Relaxed structures from a DFT study of N on O's site in amorphous In-Ga oxide (In:Ga = 2:1)

They can include metastable forms and reference structures, such as a clean host or a free molecule. Learned potentials proposed many of the starting structures, and made any amorphous part.

A periodic cell (Ga24In48NO107, net moment 1 μB), relaxed in HSE06:
180
Lattice="13.2815 0 0 0 13.2815 0 0 0 13.2815" pbc="T T T"
Ga 6.858 12.112 0.131
O 5.644 3.766 0.154
O 8.412 4.71 0.156
In 10.052 5.953 0.228
O 8.704 12.704 0.221
In 8.685 1.499 0.256
Ga 1.847 2.126 0.389
In 12.162 0.694 0.538
Ga 12.667 4.085 0.547
In 2.98 5.366 0.53
In 0.058 10.95 0.501
O 3.073 0.793 0.638
In 4.906 1.856 0.579
O 4.715 6.633 0.729
In 3.379 8.844 0.727
O 0.093 2.373 0.919
O 11.968 6.818 0.851
O 5.126 12.006 0.889
O 2.165 10.649 0.97
O 10.55 1.73 1.313
O 2.974 3.324 1.288
Ga 7.044 4.215 1.265
In 8.095 8.891 1.322
O 9.935 9.854 1.344
O 11.7 12.216 1.636
In 11.478 8.606 1.693
O 5.156 9.118 1.689
O 7.452 10.887 1.684
O 7.752 2.563 1.811
O 9.414 7.149 1.834
In 9.482 11.806 1.935
O 11.862 4.349 2.176
O 13.022 9.977 2.343
O 6.823 5.531 2.526
In 5.53 7.216 2.544
O 5.105 1.467 2.621
O 2.681 5.512 2.571
O 2.436 8.456 2.608
In 5.541 10.923 2.692
In 10.8 2.736 3.077
In 1.824 10.392 3.121
O 8.866 0.109 3.2
In 7.061 1.164 3.233
Ga 2.898 3.646 3.167
O 7.243 8.235 3.303
Ga 12.204 11.389 3.321
In 11.584 5.883 3.475
O 2.399 1.673 3.574
In 8.398 6.435 3.648
Ga 2.687 6.987 3.631
O 3.595 11.498 3.563
O 11.612 7.896 3.683
In 3.875 0.256 3.853
N 9.749 4.734 3.881
O 0.506 12.072 3.901
O 10.472 11.263 3.972
O 6.172 12.647 3.97
O 12.451 1.913 4.143
O 1.366 3.836 4.284
O 4.356 3.94 4.303
O 4.439 7.032 4.26
Ga 0.956 2.032 4.599
O 5.677 10.114 4.721
O 6.987 2.482 4.834
O 1.395 6.762 4.915
O 10 2.119 4.98
In 10.567 9.268 5.029
In 9.695 13.158 5.039
Ga 7.188 8.946 5.119
O 8.963 7.866 5.227
O 1.848 9.818 5.202
O 12.563 10.057 5.197
Ga 5.218 2.653 5.301
O 12.391 5.324 5.347
O 7.291 5.521 5.442
In 8.546 3.687 5.464
Ga 0.94 5.067 5.533
In 5.188 5.562 5.527
Ga 6.632 11.759 5.497
O 8.062 10.56 5.584
Ga 0.686 11.364 5.648
O 4.554 1.03 5.681
In 0.315 8.344 5.718
In 3.759 10.703 5.771
Ga 11.804 1.854 5.905
O 2.337 12.34 5.936
O 11.256 0.152 6.361
O 0.524 1.637 6.393
O 8.226 12.858 6.547
O 11.643 7.715 6.562
O 6.711 8.128 6.732
O 5.138 3.716 6.842
O 9.788 5.113 6.869
Ga 11.48 5.84 6.865
O 3.74 6.06 6.932
O 10.281 10.068 6.94
O 5.36 11.771 6.855
In 8.257 6.71 7.099
O 4.1 9.162 7.098
O 11.721 3.213 7.206
O 1.354 4.433 7.169
Ga 8.84 11.125 7.316
O 0.024 11.742 7.404
O 8.442 2.843 7.462
In 1.583 0.075 7.611
Ga 3.164 7.695 7.568
O 1.323 8.017 7.564
In 4.852 0.33 7.714
In 3.31 4.221 7.965
Ga 10.789 8.666 7.966
Ga 10.085 3.4 8.099
O 3.109 1.357 8.189
In 5.919 9.5 8.171
In 8.496 0.738 8.394
In 0.237 2.99 8.359
In 11.671 12.939 8.39
O 6.432 1.431 8.491
In 6.561 3.542 8.471
O 7.176 5.546 8.456
O 12.174 5.923 8.554
O 9.44 7.662 8.648
O 7.64 10.596 8.582
O 2.448 11.601 8.65
O 9.796 12.125 8.71
O 10.417 1.554 8.907
O 12.205 9.201 8.997
In 0.75 10.524 9.028
O 0.08 0.786 9.102
In 0.185 7.418 9.249
O 3.815 7.354 9.29
O 2.064 3.339 9.423
O 4.771 4.42 9.467
In 5.64 6.402 9.517
O 4.867 10.418 9.659
O 9.907 4.107 9.787
O 6.622 8.245 9.923
O 4.646 13.255 9.918
Ga 3.556 11.754 10.098
O 12.65 3.673 10.229
O 7.954 0.062 10.31
O 1.293 8.994 10.309
In 2.959 1.55 10.351
In 8.393 11.363 10.395
O 12.706 11.542 10.392
In 11.339 5.465 10.48
O 6.812 3.24 10.616
In 8.536 7.96 10.644
O 1.2 6.292 10.673
In 6.249 1.111 10.814
In 11.042 2.345 10.809
O 9.629 9.746 10.936
O 12.039 7.385 11.042
In 2.799 7.712 11.012
In 11.701 9.623 11.022
O 2.123 12.995 10.973
Ga 0.255 13.13 11.111
In 1.424 4.286 11.178
In 8.38 4.306 11.386
O 9.448 6.249 11.424
Ga 5.359 10.017 11.356
Ga 5.08 4.076 11.492
O 6.166 5.747 11.469
O 4.533 2.23 11.558
O 12.019 0.795 11.719
O 3.421 4.976 11.845
O 3.728 10.938 11.797
O 1.635 2.345 11.88
O 9.288 2.44 11.86
O 6.853 10.966 11.887
O 4.617 8.436 12.042
O 11.388 4.552 12.549
In 0.108 7.1 12.627
Ga 5.869 7.127 12.642
O 7.464 7.996 12.849
O 6.528 0.751 12.933
O 12.52 9.324 12.898
O 2.114 7.552 13.012
O 0.52 12.761 13.059
O 0.824 5.058 13.183
In 3.172 12.212 13.251

A periodic cell (Ga24In48NO107, charge -1), relaxed in r2SCAN:
180
Lattice="13.2815 0 0 0 13.2815 0 0 0 13.2815" pbc="T T T"
O 5.641 3.752 0.132
Ga 6.845 12.072 0.099
O 8.711 12.653 0.148
In 8.644 1.461 0.233
O 8.383 4.74 0.191
In 10.105 5.87 0.307
Ga 1.844 2.106 0.407
In 2.989 5.38 0.517
In 0.017 10.978 0.523
In 12.154 0.724 0.578
In 4.893 1.843 0.602
Ga 12.696 4.111 0.58
O 3.06 0.766 0.681
O 4.745 6.601 0.717
In 3.412 8.911 0.652
O 11.985 6.831 0.762
O 2.146 10.671 0.94
O 5.113 12.002 0.861
O 0.106 2.393 0.972
O 10.503 1.726 1.298
O 2.988 3.32 1.276
Ga 7.019 4.196 1.282
In 8.124 8.871 1.339
O 9.975 9.842 1.35
O 5.194 9.12 1.643
O 7.462 10.877 1.667
O 11.706 12.209 1.655
O 7.708 2.531 1.799
In 11.469 8.525 1.762
O 9.467 7.165 1.86
In 9.488 11.804 1.908
O 11.799 4.433 2.132
O 13.011 9.943 2.354
O 6.732 5.487 2.55
In 5.51 7.222 2.54
O 2.738 5.518 2.571
O 2.483 8.463 2.563
O 5.067 1.471 2.663
In 5.544 10.929 2.67
In 10.615 2.83 3.038
In 1.815 10.382 3.081
O 8.844 0.095 3.171
Ga 2.903 3.647 3.162
In 7.042 1.16 3.258
O 7.261 8.185 3.292
Ga 12.191 11.342 3.362
O 3.595 11.473 3.544
O 2.355 1.688 3.559
In 8.384 6.315 3.614
Ga 2.705 7.006 3.616
In 11.45 5.788 3.659
O 11.694 7.843 3.774
In 3.808 0.248 3.885
N 9.674 4.644 3.871
O 0.5 12.091 3.874
O 10.431 11.253 3.962
O 6.158 12.629 3.976
O 12.382 2.005 4.109
O 1.353 3.879 4.255
O 4.341 3.924 4.328
O 4.446 7.078 4.285
Ga 0.888 2.082 4.552
O 5.694 10.081 4.696
O 7.004 2.484 4.863
O 1.442 6.783 4.919
O 9.959 2.037 5.009
In 10.518 9.266 5.039
In 9.695 13.142 5.026
Ga 7.199 8.901 5.1
O 8.956 7.834 5.23
O 1.808 9.818 5.172
O 12.518 10.105 5.162
Ga 5.235 2.641 5.316
In 8.604 3.711 5.475
O 12.456 5.36 5.45
O 7.281 5.535 5.489
In 5.187 5.564 5.521
Ga 6.657 11.736 5.486
Ga 1 5.09 5.551
In 0.237 8.326 5.632
O 8.078 10.521 5.578
Ga 0.692 11.382 5.62
O 4.566 1.01 5.697
In 3.757 10.678 5.706
Ga 11.752 1.859 5.875
O 2.374 12.364 5.876
O 11.271 0.133 6.375
O 0.513 1.642 6.359
O 8.203 12.842 6.54
O 11.61 7.733 6.6
O 6.703 8.126 6.743
O 5.161 3.712 6.855
Ga 11.487 5.852 6.924
O 3.702 6.035 6.905
O 5.381 11.704 6.859
O 9.801 5.136 7.002
O 4.069 9.145 7.04
O 10.294 10.101 6.952
In 8.275 6.717 7.119
O 11.71 3.208 7.2
O 1.379 4.414 7.179
Ga 8.842 11.14 7.325
O 0.058 11.77 7.372
O 8.453 2.848 7.489
Ga 3.129 7.68 7.514
O 1.292 8.04 7.513
In 1.604 0.116 7.557
In 4.868 0.287 7.722
In 3.327 4.18 7.971
Ga 10.775 8.701 8
Ga 10.097 3.425 8.132
In 5.9 9.569 8.081
O 3.144 1.386 8.176
In 8.518 0.757 8.4
In 0.227 2.997 8.356
In 11.696 12.967 8.424
O 6.435 1.421 8.496
In 6.581 3.554 8.475
O 7.216 5.575 8.527
O 12.219 5.904 8.587
O 7.64 10.612 8.59
O 2.477 11.652 8.634
O 9.428 7.703 8.699
O 9.799 12.143 8.719
O 10.451 1.567 8.947
O 12.223 9.252 8.979
In 0.78 10.54 8.987
O 0.146 0.807 9.126
In 0.195 7.445 9.229
O 3.816 7.371 9.24
O 2.069 3.325 9.443
O 4.783 4.445 9.47
In 5.648 6.449 9.521
O 4.832 10.382 9.606
O 9.904 4.119 9.826
O 4.649 13.221 9.924
O 6.596 8.339 10.017
Ga 3.57 11.704 10.114
O 12.665 3.688 10.236
O 7.979 0.091 10.333
In 2.949 1.525 10.347
O 1.327 9.013 10.288
O 12.716 11.603 10.346
In 8.422 11.388 10.411
In 11.339 5.494 10.504
O 6.796 3.23 10.62
O 1.199 6.298 10.668
In 8.543 7.981 10.716
In 6.245 1.108 10.813
In 11.031 2.403 10.88
O 12.044 7.43 10.999
In 2.821 7.682 10.992
In 11.726 9.663 11.011
O 9.652 9.773 10.962
O 2.159 12.944 11.043
Ga 0.264 13.17 11.13
In 1.4 4.272 11.187
Ga 5.447 9.883 11.244
In 8.337 4.359 11.402
Ga 5.08 4.063 11.476
O 6.223 5.73 11.458
O 9.474 6.258 11.474
O 4.513 2.216 11.562
O 12.008 0.813 11.738
O 3.43 4.99 11.816
O 3.775 10.842 11.798
O 6.855 10.936 11.847
O 1.605 2.3 11.89
O 9.229 2.466 11.866
O 4.642 8.369 12.017
O 11.407 4.477 12.538
In 0.133 7.162 12.59
Ga 5.905 7.091 12.655
O 7.487 7.996 12.844
O 6.517 0.73 12.936
O 12.573 9.339 12.864
O 2.147 7.554 13.007
O 0.513 12.796 13.075
O 0.846 5.068 13.179
In 3.147 12.22 13.16

A periodic cell (Ga24In48NO107, charge -1), relaxed in HSE06:
180
Lattice="13.2815 0 0 0 13.2815 0 0 0 13.2815" pbc="T T T"
O 5.64 3.752 0.132
Ga 6.853 12.095 0.118
O 8.411 4.703 0.161
O 8.704 12.679 0.204
In 8.685 1.473 0.25
In 10.071 5.921 0.255
Ga 1.856 2.132 0.395
In 2.985 5.367 0.522
In 0.025 10.961 0.522
In 12.167 0.726 0.583
O 3.081 0.794 0.632
In 4.922 1.84 0.583
Ga 12.694 4.131 0.59
O 4.705 6.647 0.714
In 3.378 8.858 0.718
O 11.955 6.849 0.755
O 0.109 2.397 0.934
O 5.119 11.997 0.877
O 2.151 10.657 0.968
O 10.529 1.734 1.327
O 2.986 3.328 1.29
Ga 7.037 4.194 1.256
In 8.115 8.876 1.326
O 9.961 9.846 1.36
O 5.147 9.121 1.689
O 7.451 10.868 1.671
O 11.705 12.218 1.65
O 7.691 2.516 1.772
O 9.426 7.17 1.814
In 11.455 8.536 1.753
In 9.48 11.793 1.931
O 11.906 4.424 2.2
O 13.002 9.947 2.348
O 6.759 5.51 2.496
In 5.52 7.217 2.538
O 5.09 1.453 2.631
O 2.711 5.518 2.565
O 2.432 8.457 2.598
In 5.538 10.927 2.684
In 10.679 2.851 3.051
In 1.815 10.387 3.115
O 8.834 0.073 3.191
Ga 2.912 3.651 3.168
In 7.052 1.16 3.252
O 7.256 8.187 3.29
Ga 12.191 11.356 3.336
O 2.375 1.679 3.564
In 8.393 6.325 3.593
Ga 2.692 6.991 3.625
O 3.589 11.494 3.56
In 11.455 5.793 3.667
O 11.63 7.838 3.737
N 9.681 4.654 3.848
In 3.845 0.259 3.866
O 0.497 12.056 3.894
O 10.458 11.247 3.975
O 6.158 12.635 3.972
O 12.416 2.005 4.118
O 1.393 3.863 4.295
O 4.369 3.936 4.306
O 4.441 7.044 4.262
Ga 0.919 2.071 4.569
O 5.684 10.09 4.705
O 7.011 2.49 4.842
O 1.43 6.771 4.929
O 9.985 2.051 4.991
In 10.552 9.244 5.036
In 9.698 13.157 5.026
Ga 7.205 8.91 5.1
O 8.961 7.84 5.217
O 1.836 9.812 5.197
O 12.55 10.052 5.192
Ga 5.247 2.655 5.303
In 8.614 3.715 5.445
O 12.446 5.35 5.457
O 7.279 5.533 5.458
In 5.192 5.565 5.524
Ga 6.63 11.73 5.483
Ga 0.986 5.08 5.561
O 8.06 10.539 5.578
Ga 0.685 11.357 5.645
O 4.56 1.036 5.678
In 0.291 8.324 5.697
In 3.758 10.689 5.752
Ga 11.774 1.862 5.872
O 2.343 12.337 5.92
O 11.28 0.137 6.346
O 0.522 1.638 6.364
O 8.229 12.849 6.541
O 11.638 7.724 6.602
O 6.714 8.129 6.733
O 5.147 3.71 6.848
O 5.356 11.759 6.842
Ga 11.49 5.853 6.935
O 3.738 6.046 6.926
O 10.279 10.075 6.936
O 9.806 5.135 6.992
In 8.266 6.711 7.096
O 4.092 9.154 7.085
O 11.716 3.191 7.213
O 1.383 4.412 7.185
Ga 8.839 11.132 7.308
O 0.031 11.749 7.396
O 8.453 2.851 7.461
O 1.316 7.994 7.543
In 1.581 0.098 7.579
Ga 3.157 7.683 7.551
In 4.855 0.325 7.704
In 3.326 4.197 7.971
Ga 10.781 8.692 7.987
Ga 10.088 3.423 8.113
O 3.116 1.363 8.181
In 5.919 9.501 8.154
In 8.503 0.749 8.38
In 0.235 2.987 8.356
In 11.672 12.969 8.38
O 6.434 1.432 8.479
In 6.58 3.548 8.459
O 7.188 5.556 8.47
O 12.211 5.915 8.601
O 7.635 10.606 8.573
O 2.447 11.63 8.648
O 9.431 7.691 8.664
O 9.803 12.126 8.706
O 10.422 1.552 8.924
O 12.208 9.236 9
In 0.747 10.558 9.034
O 0.092 0.801 9.09
In 0.191 7.442 9.249
O 3.823 7.354 9.274
O 2.068 3.333 9.434
O 4.783 4.422 9.466
In 5.648 6.408 9.517
O 4.859 10.41 9.639
O 9.926 4.098 9.82
O 6.621 8.26 9.934
O 4.648 13.249 9.905
Ga 3.561 11.751 10.091
O 12.664 3.671 10.238
O 7.955 0.067 10.294
In 2.953 1.548 10.349
O 1.322 9.011 10.279
In 8.397 11.37 10.382
O 12.709 11.569 10.4
In 11.352 5.469 10.511
O 6.821 3.239 10.606
O 1.209 6.307 10.674
In 8.537 7.959 10.664
In 6.249 1.112 10.799
In 11.049 2.354 10.83
O 9.625 9.756 10.941
O 12.043 7.408 11.015
In 2.812 7.718 10.997
In 11.694 9.644 11.022
O 2.126 12.992 10.998
Ga 0.256 13.139 11.148
In 1.417 4.291 11.179
Ga 5.37 10.004 11.331
In 8.385 4.303 11.393
O 9.455 6.245 11.439
O 4.536 2.224 11.539
Ga 5.081 4.071 11.483
O 6.171 5.748 11.468
O 12.028 0.811 11.75
O 3.425 4.975 11.835
O 3.739 10.935 11.789
O 1.639 2.346 11.887
O 9.281 2.428 11.863
O 6.853 10.963 11.866
O 4.623 8.436 12.028
O 11.404 4.524 12.562
In 0.122 7.149 12.601
Ga 5.871 7.128 12.638
O 7.462 8.006 12.842
O 6.521 0.728 12.913
O 12.558 9.347 12.859
O 2.125 7.576 12.994
O 0.52 12.774 13.09
O 0.843 5.082 13.176
In 3.153 12.215 13.232
